Relaxed structures from a DFT study of these cases:
- tris(acetylacetonato)ruthenium adsorbed on a full inhibitor layer of bis(dimethylamino)dimethylsilane (bound by SiMe2(NMe2)2 + H* → SiC4H12N* + C2H7N; 2.1 per nm²) on amorphous SiO2 with 4.1 OH per nm²
- the reaction O-H* + Ru(acac)3 → O-Ru(acac)2* + Hacac (Ru(acac)3 = tris(acetylacetonato)ruthenium) at a full inhibitor layer of bis(dimethylamino)dimethylsilane (bound by SiMe2(NMe2)2 + H* → SiC4H12N* + C2H7N; 2.1 per nm²) on amorphous SiO2 with 4.1 OH per nm²
- the reaction O-[C4H12NSi]* + Ru(acac)3 → O-Ru(acac)2* + [C4H12NSi]acac (Ru(acac)3 = tris(acetylacetonato)ruthenium) at a full inhibitor layer of bis(dimethylamino)dimethylsilane (bound by SiMe2(NMe2)2 + H* → SiC4H12N* + C2H7N; 2.1 per nm²) on amorphous SiO2 with 4.1 OH per nm²
- tris(acetylacetonato)ruthenium adsorbed on a full inhibitor layer of bis(dimethylamino)dimethylsilane (bound by SiMe2(NMe2)2 + H* → SiC4H12N* + C2H7N; 2.1 per nm²), less one molecule per cell, on amorphous SiO2 with 4.1 OH per nm²
- the reaction O-H* + Ru(acac)3 → O-Ru(acac)2* + Hacac (Ru(acac)3 = tris(acetylacetonato)ruthenium) at a full inhibitor layer of bis(dimethylamino)dimethylsilane (bound by SiMe2(NMe2)2 + H* → SiC4H12N* + C2H7N; 2.1 per nm²), less one molecule per cell, on amorphous SiO2 with 4.1 OH per nm²
- the reaction O-[C4H12NSi]* + Ru(acac)3 → O-Ru(acac)2* + [C4H12NSi]acac (Ru(acac)3 = tris(acetylacetonato)ruthenium) at a full inhibitor layer of bis(dimethylamino)dimethylsilane (bound by SiMe2(NMe2)2 + H* → SiC4H12N* + C2H7N; 2.1 per nm²), less one molecule per cell, on amorphous SiO2 with 4.1 OH per nm²

They can include metastable forms and reference structures, such as a clean host or a free molecule. Learned potentials proposed many of the starting structures, and made any amorphous part.

A slab (C8H34N2O60Si31), relaxed in r2SCAN+rVV10 with the first 34 atoms held:
135
Lattice="12.0481 0 0 -0.1842 12.0409 0 0 0 27.5" pbc="T T F"
H 6.495 8.504 6
H 1.397 2.37 6.221
H 5.891 4.253 6.189
H 11.44 11.547 6.235
O 0.269 11.591 6.618
O 0.771 2.226 6.933
O 8.161 3.645 7.092
H 10.633 4.226 7.212
Si 6.606 3.958 7.436
Si 6.571 8.685 7.449
Si 0.771 0.764 7.654
O 7.192 10.182 7.743
H 2.94 4.14 7.884
Si 9.444 3.98 8.027
O 5.941 2.668 8.148
O 7.549 7.546 8.092
O 5.076 8.57 8.086
O 2.237 0.405 8.21
O 6.488 5.182 8.481
O 9.145 0.083 8.704
O 11.695 0.874 8.784
O 9.067 5.368 8.81
O 3.884 10.753 8.875
O 9.703 2.679 8.951
Si 7.654 6.183 8.968
Si 7.948 10.878 9
Si 3.326 0.06 9.347
Si 10.2 1.178 9.301
Si 4.285 9.267 9.312
O 8.806 9.659 9.647
O 2.968 8.441 9.835
O 6.863 11.426 10.101
O 5.329 9.28 10.562
O 2.308 11.819 10.685
Si 3.018 4.295 9.33
O 3.01 5.889 9.471
O 4.473 1.164 9.662
Si 5.365 2.515 9.663
O 4.388 3.748 9.991
O 1.811 3.581 10.144
O 7.318 6.455 10.525
Si 2.847 7.024 10.578
O 6.557 2.634 10.772
O 10.342 1.075 10.899
Si 9.186 9.486 11.224
O 1.401 6.801 11.282
O 11.742 3.254 11.54
O 10.658 10.032 11.522
O 4.13 7.036 11.584
Si 1.312 3.306 11.663
O 9.007 7.972 11.736
Si 7.086 11.493 11.707
O 9.068 3.159 11.838
Si 10.489 2.317 11.924
Si 4.967 8.404 11.92
O 7.964 0.86 12.022
Si 7.601 2.424 11.992
Si 7.666 7.09 11.965
Si 2.004 0.28 12.141
O 8.143 10.351 12.109
O 1.97 1.917 12.217
O 0.316 11.814 12.357
O 6.403 7.964 12.518
O 1.703 4.579 12.622
Si 1.164 6.121 12.742
O 5.838 11.365 12.725
Si 11.412 10.611 12.831
O 3.992 9.257 12.876
O 7.968 5.972 13.07
O 11.704 6.118 13.345
O 2.738 11.604 13.268
O 10.769 1.803 13.409
O 0.24 9.354 13.352
O 7.063 2.787 13.472
H 9.306 3.863 13.57
O 1.933 7.172 13.732
H 5.009 5.649 13.796
O 10.368 11.247 13.915
Si 3.365 10.276 13.973
Si 1.136 8.466 14.37
H 7.983 10.419 14.42
Si 5.936 11.343 14.385
Si 10.297 0.719 14.526
O 9.311 4.215 14.471
Si 8.573 5.662 14.542
H 4.811 4.133 14.67
O 8.725 1.026 14.757
Si 7.363 1.91 14.845
C 4.736 5.218 14.763
O 6.184 0.809 14.938
H 0.984 2.635 14.88
H 3.693 5.486 14.944
Si 11.308 6.448 14.918
O 2.282 9.479 14.893
O 7.14 10.392 14.882
O 4.553 10.735 14.946
O 9.718 6.743 14.966
H 2.362 3.707 15.145
H 6.017 8.233 15.308
O 0.083 7.786 15.402
C 1.597 3.114 15.647
O 7.433 5.601 15.667
O 11.156 0.855 15.864
O 11.712 5.221 15.855
H 7.483 3.756 16.101
Si 5.831 5.908 16.089
H 2.103 2.319 16.2
O 7.265 2.815 16.162
C 5.678 7.744 16.223
H 11.169 1.731 16.355
H 4.638 8.032 16.392
Si 0.518 4.144 16.743
H 4.147 3.715 16.933
H 6.274 8.162 17.036
H 9.708 4.261 17.101
N 11.39 3.056 17.466
N 5.555 5.129 17.584
H 2.238 5.712 17.585
C 4.807 3.904 17.779
H 5.466 3.035 17.893
C 10.095 3.602 17.875
H 9.378 2.789 18.015
C 1.444 5.108 18.033
H 0.86 1.789 18.212
C 11.94 2.192 18.516
H 6.98 6.351 18.535
H 0.766 5.786 18.557
H 11.271 1.345 18.685
H 4.186 3.984 18.679
C 6.415 5.434 18.712
H 10.165 4.166 18.816
H 1.911 4.458 18.775
H 7.136 4.625 18.899
H 0.018 2.727 19.466
H 5.827 5.573 19.628

A slab (C23H55N2O66RuSi31, net moment 1 μB), relaxed in r2SCAN+rVV10 with the first 34 atoms held:
178
Lattice="12.0481 0 0 -0.1842 12.0409 0 0 0 32.5" pbc="T T F"
H 6.495 8.504 6
H 1.397 2.37 6.221
H 5.891 4.253 6.189
H 11.44 11.547 6.236
O 0.269 11.591 6.618
O 0.771 2.226 6.933
O 8.161 3.645 7.092
H 10.633 4.226 7.212
Si 6.606 3.958 7.436
Si 6.571 8.685 7.449
Si 0.771 0.764 7.654
O 7.192 10.182 7.744
H 2.94 4.14 7.884
Si 9.444 3.98 8.027
O 5.941 2.668 8.148
O 7.549 7.546 8.092
O 5.076 8.57 8.086
O 2.237 0.405 8.21
O 6.488 5.182 8.481
O 9.145 0.083 8.704
O 11.695 0.874 8.784
O 9.067 5.368 8.81
O 3.884 10.753 8.875
O 9.703 2.679 8.951
Si 7.654 6.183 8.968
Si 7.948 10.878 9.001
Si 3.326 0.06 9.347
Si 10.2 1.178 9.301
Si 4.285 9.267 9.312
O 8.806 9.659 9.647
O 2.968 8.441 9.835
O 6.863 11.426 10.101
O 5.329 9.28 10.562
O 2.308 11.819 10.685
Si 3.003 4.306 9.342
O 2.939 5.892 9.556
O 4.472 1.17 9.667
Si 5.367 2.522 9.672
O 4.387 3.76 9.985
O 1.801 3.561 10.14
O 7.306 6.463 10.513
Si 2.798 7.052 10.648
O 6.55 2.635 10.809
O 10.367 1.081 10.896
Si 9.217 9.472 11.205
O 1.378 6.843 11.422
O 10.715 9.987 11.416
O 11.759 3.268 11.599
O 4.108 7.071 11.63
Si 1.332 3.332 11.677
O 9.026 7.962 11.721
Si 7.125 11.493 11.703
O 9.096 3.161 11.842
Si 10.509 2.31 11.935
Si 7.674 7.094 11.947
Si 4.974 8.426 11.928
O 8.009 0.859 12.007
Si 7.633 2.422 12.005
Si 2.019 0.311 12.132
O 8.186 10.35 12.099
O 2 1.942 12.217
O 0.324 11.85 12.328
O 6.428 7.995 12.491
O 1.76 4.603 12.615
Si 11.48 10.57 12.716
O 5.898 11.385 12.752
Si 1.192 6.119 12.899
O 4.02 9.329 12.866
O 7.967 5.946 13.021
O 0.405 9.37 13.18
O 2.765 11.671 13.271
O 10.77 1.747 13.412
O 7.152 2.736 13.521
H 9.468 3.935 13.627
O 11.829 5.995 13.698
O 2.002 7.204 13.825
O 10.358 11.133 13.763
Si 3.389 10.338 13.967
H 4.789 7.094 14.311
Si 1.184 8.535 14.342
H 7.911 10.203 14.305
Si 5.982 11.335 14.406
Si 10.354 0.571 14.45
O 9.396 4.306 14.515
Si 8.618 5.738 14.497
H 0.951 2.287 14.642
O 8.822 0.935 14.823
H 4.926 4.226 14.75
O 9.675 6.918 14.831
Si 7.482 1.861 14.885
H 1.979 3.697 14.889
O 2.301 9.569 14.895
O 7.152 10.325 14.886
O 6.288 0.778 15.019
O 4.572 10.79 14.957
H 0.236 3.831 15.145
H 5.89 8.253 15.085
Si 11.259 6.62 15.172
C 1.097 3.174 15.259
C 5.19 7.439 15.265
O 0.036 8.034 15.335
O 7.443 5.629 15.588
O 11.326 0.47 15.719
C 4.81 4.521 15.798
H 4.337 7.826 15.827
H 3.771 4.826 15.944
H 7.716 3.71 16.077
Si 5.909 5.978 16.129
O 7.448 2.788 16.199
H 11.528 1.184 16.371
H 5.012 3.638 16.404
H 2.119 0.434 16.527
H 3.5 1.522 16.53
O 11.418 5.713 16.471
H 8.862 9.528 16.834
H 10.201 10.668 16.841
H 10.758 3.689 16.875
Si 1.389 2.693 17
C 2.583 1.266 17.068
H 9.883 2.219 17.376
H 6.432 8.353 17.487
C 9.554 10.063 17.483
C 10.693 2.911 17.635
O 2.05 4.121 17.643
O 10.771 8.075 17.579
N 11.959 2.178 17.745
N 6.066 6.307 17.809
O 1.464 7.04 17.768
H 4.013 8.359 17.849
H 2.866 0.9 18.054
H 9.003 10.732 18.144
H 7.793 7.482 18.222
C 6.697 7.561 18.191
C 10.398 9.088 18.242
H 6.031 4.271 18.3
Ru 11.624 6.472 18.39
C 2.531 6.947 18.431
H 11.136 0.406 18.517
H 10.432 3.387 18.586
C 2.833 4.449 18.64
H 2.594 9.069 18.63
H 4.217 2.823 18.67
H 7.546 5.079 18.715
C 6.456 5.205 18.666
C 3.284 8.227 18.652
C 11.888 1.159 18.782
H 0.793 0.645 18.903
C 3.083 5.756 18.978
O 9.822 6.284 19.229
H 6.352 7.878 19.185
C 3.544 3.345 19.354
O 0.293 4.89 19.436
H 3.845 8.204 19.587
C 10.77 9.36 19.577
H 11.591 1.593 19.745
H 2.822 2.608 19.709
H 6.092 5.362 19.69
H 3.884 5.901 19.689
H 10.422 10.295 19.994
O 0.032 7.426 20.082
H 4.117 3.721 20.198
C 9.682 5.777 20.398
C 11.598 8.583 20.377
C 11.845 4.556 20.561
H 7.842 6.859 20.558
H 0.958 2.785 20.877
C 10.599 4.953 21.051
C 8.43 6.157 21.139
C 0.679 3.691 21.415
H 7.824 5.278 21.367
H 1.602 4.238 21.624
C -0.022 9.084 21.727
H 1.064 9.198 21.743
H 10.32 4.606 22.038
H 11.564 10.036 21.975
H 8.706 6.618 22.091
H 0.202 3.415 22.353
H 11.772 8.343 22.488

A slab (C14H36NO64RuSi30, net moment 1 μB), relaxed in r2SCAN+rVV10 with the first 34 atoms held:
146
Lattice="12.0481 0 0 -0.1842 12.0409 0 0 0 32.5" pbc="T T F"
H 6.495 8.504 6
H 1.397 2.37 6.221
H 5.891 4.253 6.189
H 11.44 11.547 6.236
O 0.269 11.591 6.618
O 0.771 2.226 6.933
O 8.161 3.645 7.092
H 10.633 4.226 7.212
Si 6.606 3.958 7.436
Si 6.571 8.685 7.449
Si 0.771 0.764 7.654
O 7.192 10.182 7.744
H 2.94 4.14 7.884
Si 9.444 3.98 8.027
O 5.941 2.668 8.148
O 7.549 7.546 8.092
O 5.076 8.57 8.086
O 2.237 0.405 8.21
O 6.488 5.182 8.481
O 9.145 0.083 8.704
O 11.695 0.874 8.784
O 9.067 5.368 8.81
O 3.884 10.753 8.875
O 9.703 2.679 8.951
Si 7.654 6.183 8.968
Si 7.948 10.878 9.001
Si 3.326 0.06 9.347
Si 10.2 1.178 9.301
Si 4.285 9.267 9.312
O 8.806 9.659 9.647
O 2.968 8.441 9.835
O 6.863 11.426 10.101
O 5.329 9.28 10.562
O 2.308 11.819 10.685
Si 3.011 4.305 9.332
O 3.011 5.9 9.47
O 4.47 1.165 9.658
Si 5.363 2.517 9.675
O 4.379 3.749 9.988
O 1.795 3.623 10.16
O 7.308 6.442 10.52
Si 2.844 7.028 10.583
O 6.5 2.615 10.85
O 10.327 1.09 10.902
Si 9.191 9.467 11.213
O 1.407 6.807 11.298
O 10.672 10.019 11.448
O 11.716 3.27 11.54
O 4.133 7.043 11.581
O 9.017 3.189 11.746
Si 1.284 3.337 11.673
O 9.004 7.956 11.73
Si 7.097 11.486 11.706
Si 10.427 2.37 11.894
Si 4.98 8.403 11.922
Si 7.598 2.433 12.04
Si 7.68 7.045 11.963
Si 1.997 0.317 12.124
O 7.944 0.856 12.078
O 8.161 10.344 12.104
O 1.97 1.952 12.209
O 0.291 11.885 12.312
O 6.411 7.924 12.523
O 1.643 4.598 12.659
Si 11.429 10.632 12.736
O 5.842 11.293 12.702
Si 1.13 6.152 12.766
O 3.993 9.257 12.875
O 8.019 5.878 13.025
O 0.327 9.415 13.214
O 2.731 11.633 13.249
H 4.926 5.639 13.257
O 11.661 6.206 13.333
O 10.631 1.883 13.408
O 7.197 2.779 13.577
O 1.908 7.2 13.757
O 10.339 11.233 13.797
Si 3.355 10.301 13.948
H 5.224 4.051 13.957
C 4.785 5.031 14.15
H 3.708 4.904 14.28
Si 1.127 8.536 14.319
H 7.882 10.164 14.287
Si 5.945 11.278 14.357
Si 10.313 0.68 14.457
H 9.624 4.019 14.544
Si 8.423 5.948 14.606
O 9.616 7.041 14.73
O 6.229 0.745 14.88
O 8.797 0.985 14.929
Si 7.409 1.847 14.938
Si 11.198 6.643 14.873
O 2.265 9.534 14.877
O 7.123 10.297 14.866
O 4.542 10.737 14.934
O 9.063 4.506 15.162
O -0.012 7.987 15.322
O 7.102 6.252 15.443
H 4.761 8.146 15.416
Si 5.52 5.826 15.644
O 11.385 0.748 15.651
O 11.519 5.473 15.901
H 11.475 1.624 16.072
H 4.094 3.319 16.075
C 4.648 7.369 16.174
O 7.309 2.665 16.297
H 3.579 7.2 16.321
H 6.699 3.446 16.459
N 5.53 4.616 16.918
C 4.354 3.751 17.041
H 8.983 9.057 17.014
H 5.063 7.77 17.101
O 11.308 2.948 17.211
Ru 10.238 4.688 17.178
O 9.208 6.363 17.294
H 3.475 4.286 17.43
H 4.581 2.927 17.724
H 0.419 0.496 17.775
H 7.611 8.269 17.754
C 8.653 8.543 17.922
H 1.413 1.911 18.094
H 6.845 5.728 18.124
C 9.484 7.312 18.109
C 5.952 5.112 18.228
C 11.374 2.256 18.294
C 0.527 1.368 18.424
O 8.923 3.92 18.481
O 11.419 5.094 18.681
H 5.159 5.697 18.717
H 8.734 9.227 18.763
H 6.209 4.271 18.875
C 10.49 7.264 19.077
C 10.39 2.23 19.282
C 9.195 2.956 19.271
C 11.376 6.21 19.31
H 0.659 1.029 19.45
H 7.289 2.128 19.665
H 10.611 8.144 19.694
H 1.365 6.307 19.903
H 10.524 1.514 20.082
C 8.1 2.597 20.229
C 0.38 6.329 20.373
H 7.699 3.499 20.693
H 0.278 7.248 20.946
H 8.437 1.904 20.997
H 0.322 5.47 21.043
